Relaxed structures from a DFT study of SiClCH3 adsorbed on Si-terminated tetragonal WSi2(112)

They can include metastable forms and reference structures, such as a clean host or a free molecule. Learned potentials proposed many of the starting structures, and made any amorphous part.

A slab (CClH3Si61W24), relaxed in rev-vdW-DF2 with the first 48 atoms held:
90
Lattice="12.8777 0 0 -3.2607 9.6582 0 0 0 25" pbc="T T F"
Si 3.079 3.092 6
Si 9.518 3.092 6
Si -0.154 6.311 6
Si 6.285 6.311 6
Si 3.051 9.531 6
Si 9.49 9.531 6
Si 5.51 2.3 6.67
Si 11.949 2.3 6.67
Si 2.276 5.519 6.67
Si 8.715 5.519 6.67
Si -0.957 8.739 6.67
Si 5.482 8.739 6.67
W 1.479 1.485 7.322
W 7.918 1.485 7.322
W 4.685 4.705 7.322
W 11.124 4.705 7.322
W 1.451 7.924 7.322
W 7.89 7.924 7.322
Si 3.887 0.671 7.973
Si 10.326 0.671 7.973
Si 0.654 3.89 7.973
Si 7.093 3.89 7.973
Si 3.86 7.109 7.973
Si 10.299 7.109 7.973
Si 3.085 3.098 8.643
Si 9.524 3.098 8.643
Si -0.148 6.317 8.643
Si 6.29 6.317 8.643
Si 3.057 9.537 8.643
Si 9.496 9.537 8.643
W 5.493 2.283 9.294
W 11.932 2.283 9.294
W 2.26 5.503 9.294
W 8.699 5.503 9.294
W -0.973 8.722 9.294
W 5.465 8.722 9.294
Si 1.462 1.468 9.946
Si 7.901 1.468 9.946
Si 4.668 4.688 9.946
Si 11.107 4.688 9.946
Si 1.435 7.907 9.946
Si 7.874 7.907 9.946
Si 3.893 0.676 10.616
Si 10.332 0.676 10.616
Si 0.66 3.896 10.616
Si 7.099 3.896 10.616
Si 3.866 7.115 10.616
Si 10.304 7.115 10.616
W 3.075 3.097 11.277
W 9.513 3.088 11.273
W -0.152 6.306 11.275
W 6.283 6.31 11.28
W 3.05 9.524 11.269
W 9.486 9.524 11.272
Si 5.502 2.304 11.883
Si 11.937 2.295 11.874
Si 2.281 5.523 11.924
Si 8.708 5.513 11.882
Si -0.955 8.732 11.88
Si 5.46 8.742 11.887
Si 7.906 7.897 12.71
Si 1.463 1.445 12.756
Si 7.914 1.454 12.754
Si 4.654 4.683 12.776
Si 11.106 4.667 12.758
Si 1.44 7.881 12.777
W 3.917 0.7 13.179
W 10.37 0.718 13.181
W 0.661 3.908 13.163
W 7.12 3.923 13.182
W 10.331 7.142 13.184
W 3.906 7.162 13.242
Si 3.095 3.019 13.88
Si 9.519 3.039 13.891
Si 6.294 6.227 13.899
Si -0.146 6.266 13.891
Si 3.066 9.498 13.862
Si 9.506 9.485 13.89
Si -0.698 2.204 14.375
Si 5.767 2.174 14.397
Si 8.972 5.397 14.387
Si 5.875 8.566 14.354
Si -0.759 8.661 14.39
Si 2.383 5.239 14.517
Si 3.494 6.796 15.759
H 1.612 8.266 16.418
Cl 5.024 5.95 16.948
C 2.526 7.907 16.917
H 3.137 8.779 17.202
H 2.249 7.364 17.831

A slab (CClH3Si61W24), relaxed in rev-vdW-DF2 with the first 48 atoms held:
90
Lattice="12.8777 0 0 -3.2607 9.6582 0 0 0 25" pbc="T T F"
Si 3.079 3.092 6
Si 9.518 3.092 6
Si -0.154 6.311 6
Si 6.285 6.311 6
Si 3.051 9.531 6
Si 9.49 9.531 6
Si 5.51 2.3 6.67
Si 11.949 2.3 6.67
Si 2.276 5.519 6.67
Si 8.715 5.519 6.67
Si -0.957 8.739 6.67
Si 5.482 8.739 6.67
W 1.479 1.485 7.322
W 7.918 1.485 7.322
W 4.685 4.705 7.322
W 11.124 4.705 7.322
W 1.451 7.924 7.322
W 7.89 7.924 7.322
Si 3.887 0.671 7.973
Si 10.326 0.671 7.973
Si 0.654 3.89 7.973
Si 7.093 3.89 7.973
Si 3.86 7.109 7.973
Si 10.299 7.109 7.973
Si 3.085 3.098 8.643
Si 9.524 3.098 8.643
Si -0.148 6.317 8.643
Si 6.29 6.317 8.643
Si 3.057 9.537 8.643
Si 9.496 9.537 8.643
W 5.493 2.283 9.294
W 11.932 2.283 9.294
W 2.26 5.503 9.294
W 8.699 5.503 9.294
W -0.973 8.722 9.294
W 5.465 8.722 9.294
Si 1.462 1.468 9.946
Si 7.901 1.468 9.946
Si 4.668 4.688 9.946
Si 11.107 4.688 9.946
Si 1.435 7.907 9.946
Si 7.874 7.907 9.946
Si 3.893 0.676 10.616
Si 10.332 0.676 10.616
Si 0.66 3.896 10.616
Si 7.099 3.896 10.616
Si 3.866 7.115 10.616
Si 10.304 7.115 10.616
W 3.075 3.085 11.272
W 9.517 3.086 11.269
W -0.159 6.307 11.273
W 6.28 6.316 11.277
W 3.053 9.525 11.276
W 9.489 9.529 11.28
Si 5.511 2.294 11.88
Si 11.927 2.303 11.887
Si 2.265 5.514 11.874
Si 8.707 5.523 11.883
Si -0.965 8.733 11.882
Si 5.486 8.742 11.924
Si 1.494 1.458 12.71
Si 7.907 1.442 12.776
Si 4.668 4.664 12.757
Si 11.12 4.673 12.753
Si 1.434 7.886 12.757
Si 7.86 7.902 12.776
W 3.919 0.704 13.184
W 10.372 0.724 13.241
W 0.697 3.938 13.181
W 7.123 3.92 13.179
W 3.867 7.129 13.163
W 10.326 7.142 13.182
Si 3.094 3.046 13.89
Si 9.533 3.059 13.863
Si 6.302 6.238 13.881
Si -0.153 6.258 13.891
Si 9.499 9.447 13.899
Si 3.059 9.485 13.891
Si -0.538 2.128 14.354
Si 5.712 2.219 14.389
Si 2.509 5.422 14.374
Si 8.975 5.392 14.397
Si -0.7 8.616 14.386
Si 5.592 8.457 14.516
Si 9.956 0.36 15.759
H 8.077 1.838 16.424
C 8.988 1.469 16.922
Cl 8.229 9.179 16.948
H 9.605 2.333 17.215
H 8.706 0.918 17.83

A slab (CClH3Si61W24), relaxed in rev-vdW-DF2 with the first 48 atoms held:
90
Lattice="12.8777 0 0 -3.2607 9.6582 0 0 0 25" pbc="T T F"
Si 3.079 3.092 6
Si 9.518 3.092 6
Si -0.154 6.311 6
Si 6.285 6.311 6
Si 3.051 9.531 6
Si 9.49 9.531 6
Si 5.51 2.3 6.67
Si 11.949 2.3 6.67
Si 2.276 5.519 6.67
Si 8.715 5.519 6.67
Si -0.957 8.739 6.67
Si 5.482 8.739 6.67
W 1.479 1.485 7.322
W 7.918 1.485 7.322
W 4.685 4.705 7.322
W 11.124 4.705 7.322
W 1.451 7.924 7.322
W 7.89 7.924 7.322
Si 3.887 0.671 7.973
Si 10.326 0.671 7.973
Si 0.654 3.89 7.973
Si 7.093 3.89 7.973
Si 3.86 7.109 7.973
Si 10.299 7.109 7.973
Si 3.085 3.098 8.643
Si 9.524 3.098 8.643
Si -0.148 6.317 8.643
Si 6.29 6.317 8.643
Si 3.057 9.537 8.643
Si 9.496 9.537 8.643
W 5.493 2.283 9.294
W 11.932 2.283 9.294
W 2.26 5.503 9.294
W 8.699 5.503 9.294
W -0.973 8.722 9.294
W 5.465 8.722 9.294
Si 1.462 1.468 9.946
Si 7.901 1.468 9.946
Si 4.668 4.688 9.946
Si 11.107 4.688 9.946
Si 1.435 7.907 9.946
Si 7.874 7.907 9.946
Si 3.893 0.676 10.616
Si 10.332 0.676 10.616
Si 0.66 3.896 10.616
Si 7.099 3.896 10.616
Si 3.866 7.115 10.616
Si 10.304 7.115 10.616
W 3.073 3.096 11.276
W 9.512 3.089 11.269
W -0.149 6.308 11.277
W 6.278 6.31 11.268
W 3.049 9.53 11.28
W 9.487 9.526 11.27
Si 5.5 2.3 11.883
Si 11.942 2.289 11.872
Si 2.278 5.526 11.922
Si 8.713 5.516 11.883
Si -0.952 8.73 11.879
Si 5.484 8.719 11.891
Si 7.894 1.495 12.721
Si 1.439 1.463 12.759
Si 4.64 4.701 12.778
Si 11.082 4.69 12.765
Si 1.427 7.897 12.778
Si 7.859 7.918 12.764
W 3.919 0.704 13.185
W 10.374 0.713 13.179
W 0.671 3.896 13.161
W 7.123 3.919 13.176
W 10.333 7.138 13.182
W 3.909 7.158 13.243
Si 3.032 3.099 13.886
Si 9.47 3.107 13.889
Si -0.209 6.324 13.884
Si 6.254 6.315 13.876
Si 9.446 9.535 13.886
Si 2.992 9.553 13.881
Si 5.407 2.542 14.396
Si 11.857 2.518 14.373
Si 8.617 5.739 14.396
Si -1.062 8.969 14.386
Si 5.346 9.087 14.372
Si 2.043 5.569 14.514
Si 3.488 6.814 15.769
H 1.841 8.509 16.535
Cl 4.853 5.674 16.899
C 2.717 8.019 16.988
H 3.443 8.793 17.283
H 2.4 7.479 17.891

A slab (CClH3Si61W24), relaxed in rev-vdW-DF2 with the first 48 atoms held:
90
Lattice="12.8777 0 0 -3.2607 9.6582 0 0 0 25" pbc="T T F"
Si 3.079 3.092 6
Si 9.518 3.092 6
Si -0.154 6.311 6
Si 6.285 6.311 6
Si 3.051 9.531 6
Si 9.49 9.531 6
Si 5.51 2.3 6.67
Si 11.949 2.3 6.67
Si 2.276 5.519 6.67
Si 8.715 5.519 6.67
Si -0.957 8.739 6.67
Si 5.482 8.739 6.67
W 1.479 1.485 7.322
W 7.918 1.485 7.322
W 4.685 4.705 7.322
W 11.124 4.705 7.322
W 1.451 7.924 7.322
W 7.89 7.924 7.322
Si 3.887 0.671 7.973
Si 10.326 0.671 7.973
Si 0.654 3.89 7.973
Si 7.093 3.89 7.973
Si 3.86 7.109 7.973
Si 10.299 7.109 7.973
Si 3.085 3.098 8.643
Si 9.524 3.098 8.643
Si -0.148 6.317 8.643
Si 6.29 6.317 8.643
Si 3.057 9.537 8.643
Si 9.496 9.537 8.643
W 5.493 2.283 9.294
W 11.932 2.283 9.294
W 2.26 5.503 9.294
W 8.699 5.503 9.294
W -0.973 8.722 9.294
W 5.465 8.722 9.294
Si 1.462 1.468 9.946
Si 7.901 1.468 9.946
Si 4.668 4.688 9.946
Si 11.107 4.688 9.946
Si 1.435 7.907 9.946
Si 7.874 7.907 9.946
Si 3.893 0.676 10.616
Si 10.332 0.676 10.616
Si 0.66 3.896 10.616
Si 7.099 3.896 10.616
Si 3.866 7.115 10.616
Si 10.304 7.115 10.616
W 3.069 3.091 11.273
W 9.526 3.087 11.288
W -0.152 6.302 11.265
W 6.299 6.322 11.33
W 3.043 9.531 11.268
W 9.487 9.532 11.271
Si 5.496 2.297 11.878
Si 11.941 2.289 11.881
Si 2.27 5.51 11.881
Si 8.7 5.521 11.927
Si -0.958 8.738 11.873
Si 5.483 8.73 11.881
Si 1.457 1.456 12.745
Si 7.867 1.468 12.737
Si 11.134 4.683 12.7
Si 7.899 7.924 12.729
Si 4.637 4.672 12.757
Si 1.42 7.897 12.753
W 3.912 0.702 13.188
W 10.352 0.703 13.184
W 0.676 3.919 13.186
W 7.105 3.899 13.161
W 3.882 7.145 13.177
W 10.353 7.134 13.156
Si 9.483 3.032 13.895
Si 3.049 3.094 13.893
Si -0.169 6.296 13.881
Si 6.176 6.251 13.94
Si 2.992 9.54 13.879
Si 9.477 9.476 13.893
Si 12.113 2.229 14.387
Si 5.48 2.442 14.385
Si 2.265 5.638 14.398
Si -0.917 8.771 14.371
Si 5.343 8.981 14.365
Si 9.057 5.346 14.459
Si 7.489 6.231 15.924
H 6.306 4.249 16.851
Cl 8.021 8.025 16.884
C 6.568 5.245 17.232
H 5.648 5.774 17.522
H 7.207 5.143 18.121

A slab (CClH3Si61W24), relaxed in rev-vdW-DF2 with the first 48 atoms held:
90
Lattice="12.8777 0 0 -3.2607 9.6582 0 0 0 25" pbc="T T F"
Si 3.079 3.092 6
Si 9.518 3.092 6
Si -0.154 6.311 6
Si 6.285 6.311 6
Si 3.051 9.531 6
Si 9.49 9.531 6
Si 5.51 2.3 6.67
Si 11.949 2.3 6.67
Si 2.276 5.519 6.67
Si 8.715 5.519 6.67
Si -0.957 8.739 6.67
Si 5.482 8.739 6.67
W 1.479 1.485 7.322
W 7.918 1.485 7.322
W 4.685 4.705 7.322
W 11.124 4.705 7.322
W 1.451 7.924 7.322
W 7.89 7.924 7.322
Si 3.887 0.671 7.973
Si 10.326 0.671 7.973
Si 0.654 3.89 7.973
Si 7.093 3.89 7.973
Si 3.86 7.109 7.973
Si 10.299 7.109 7.973
Si 3.085 3.098 8.643
Si 9.524 3.098 8.643
Si -0.148 6.317 8.643
Si 6.29 6.317 8.643
Si 3.057 9.537 8.643
Si 9.496 9.537 8.643
W 5.493 2.283 9.294
W 11.932 2.283 9.294
W 2.26 5.503 9.294
W 8.699 5.503 9.294
W -0.973 8.722 9.294
W 5.465 8.722 9.294
Si 1.462 1.468 9.946
Si 7.901 1.468 9.946
Si 4.668 4.688 9.946
Si 11.107 4.688 9.946
Si 1.435 7.907 9.946
Si 7.874 7.907 9.946
Si 3.893 0.676 10.616
Si 10.332 0.676 10.616
Si 0.66 3.896 10.616
Si 7.099 3.896 10.616
Si 3.866 7.115 10.616
Si 10.304 7.115 10.616
W 3.078 3.086 11.268
W 9.515 3.086 11.272
W -0.159 6.317 11.276
W 6.279 6.307 11.272
W 3.05 9.53 11.28
W 9.493 9.525 11.276
Si 5.489 2.302 11.889
Si 11.95 2.295 11.88
Si 2.269 5.523 11.882
Si 8.703 5.514 11.873
Si -0.951 8.742 11.923
Si 5.475 8.733 11.883
Si 7.932 1.463 12.717
Si 1.472 1.443 12.778
Si 4.678 4.67 12.756
Si 11.109 4.665 12.758
Si 1.421 7.897 12.78
Si 7.872 7.887 12.757
W 3.935 0.719 13.242
W 10.36 0.704 13.184
W 0.684 3.921 13.177
W 7.135 3.938 13.181
W 3.887 7.14 13.183
W 10.305 7.127 13.161
Si 9.534 3.046 13.891
Si 3.087 3.051 13.872
Si -0.139 6.25 13.882
Si 6.286 6.258 13.89
Si 3.073 9.463 13.882
Si 9.497 9.488 13.888
Si -0.716 2.219 14.389
Si 5.872 2.151 14.366
Si 2.531 5.389 14.394
Si 8.945 5.422 14.373
Si 5.743 8.615 14.39
Si -0.897 8.493 14.515
Si 3.592 0.294 15.767
H 2.041 8.32 16.528
Cl 2.443 1.651 16.896
C 1.547 9.192 16.983
H 5.578 0.265 17.274
H 1.013 8.87 17.889
